Relaxed structures: In0.75Ga0.25As0.8125Sb0.1875/In0.125Al0.875As0.25Sb0.75 on InAs(001)

Each layer is strained to the substrate's lattice, and an alloy is one quasirandom cell.

A superlattice of the two layers (Al20As27Ga6In22Sb21), relaxed in r2SCAN:
96
Lattice="8.6069 0 0 0 8.6069 0 0 0 36.3248" pbc="T T T"
In 8.473 4.204 0.598
In 8.566 0.078 0.736
Ga 4.439 4.288 0.71
In 4.316 0.003 0.884
Sb 2.215 4.287 2.142
As 2.1 0.021 2.274
As 6.389 4.199 2.259
As 6.482 0.098 2.351
Ga 6.433 2.135 3.745
In 6.46 6.451 3.731
In 2.125 6.523 3.82
In 2.147 2.091 3.856
As 4.431 2.096 5.226
As 8.458 2.11 5.217
As 4.328 6.512 5.276
As 8.562 6.504 5.31
In 4.38 4.293 6.677
In 8.521 4.283 6.692
In 4.368 0.012 6.884
In 8.527 0.025 6.904
Sb 2.15 4.294 8.294
As 2.16 0.006 8.356
Sb 6.45 4.311 8.522
As 6.43 8.605 8.555
Ga 6.439 2.064 9.947
In 2.172 2.09 9.954
In 2.171 6.512 9.964
Ga 6.441 6.546 9.966
As 8.496 2.105 11.326
As 4.422 2.209 11.392
As 4.435 6.392 11.428
As 8.487 6.499 11.361
Ga 4.462 4.276 12.81
In 8.463 4.283 12.813
In 4.362 0.017 12.878
In 8.542 0.017 12.927
Sb 2.253 4.308 14.269
As 2.173 8.603 14.318
As 6.36 4.195 14.432
As 6.423 0.096 14.483
In 2.187 2.057 15.915
Ga 6.412 2.12 15.896
In 6.402 6.462 15.871
In 2.208 6.552 15.934
As 8.503 2.024 17.28
As 8.586 6.588 17.34
As 4.403 2.105 17.414
As 4.334 6.49 17.522
In 8.588 4.294 18.64
Al 4.339 4.269 18.692
Al 4.354 0.024 18.846
Al 8.562 0.007 18.763
As 2.126 8.571 20.083
As 6.49 0.03 20.223
Sb 6.401 4.281 20.323
Sb 2.224 4.352 20.25
Al 2.152 6.625 21.627
Al 6.46 6.591 21.643
Al 6.552 2.025 21.743
In 2.068 2.011 21.775
Sb 4.312 6.535 23.201
Sb 8.603 6.505 23.2
Sb 4.409 2.099 23.298
As 8.492 2.091 23.294
Al 8.58 4.21 24.632
Al 4.315 4.333 24.719
Al 8.494 0.078 24.761
Al 4.423 8.598 24.855
Sb 2.143 0.017 26.217
As 6.472 0.009 26.239
Sb 2.123 4.286 26.24
Sb 6.475 4.305 26.272
Al 6.449 2.016 27.714
Al 6.464 6.599 27.686
Al 2.167 2.121 27.804
Al 2.152 6.486 27.773
Sb 8.591 1.995 29.29
Sb 4.331 2.091 29.34
Sb 4.341 6.512 29.308
Sb 8.581 6.615 29.259
Al 4.36 4.305 30.796
In 8.552 4.32 30.779
Al 0.004 8.587 31.027
Al 4.31 8.601 30.994
Sb 2.229 4.391 32.343
As 6.45 0.015 32.377
As 2.169 8.533 32.351
Sb 6.38 4.287 32.485
Al 6.425 6.596 33.825
Al 6.516 2.011 33.896
In 2.098 2.083 33.916
Al 2.199 6.561 33.862
Sb 8.59 6.502 35.323
As 8.493 2.085 35.353
Sb 4.407 2.163 35.492
Sb 4.343 6.438 35.466
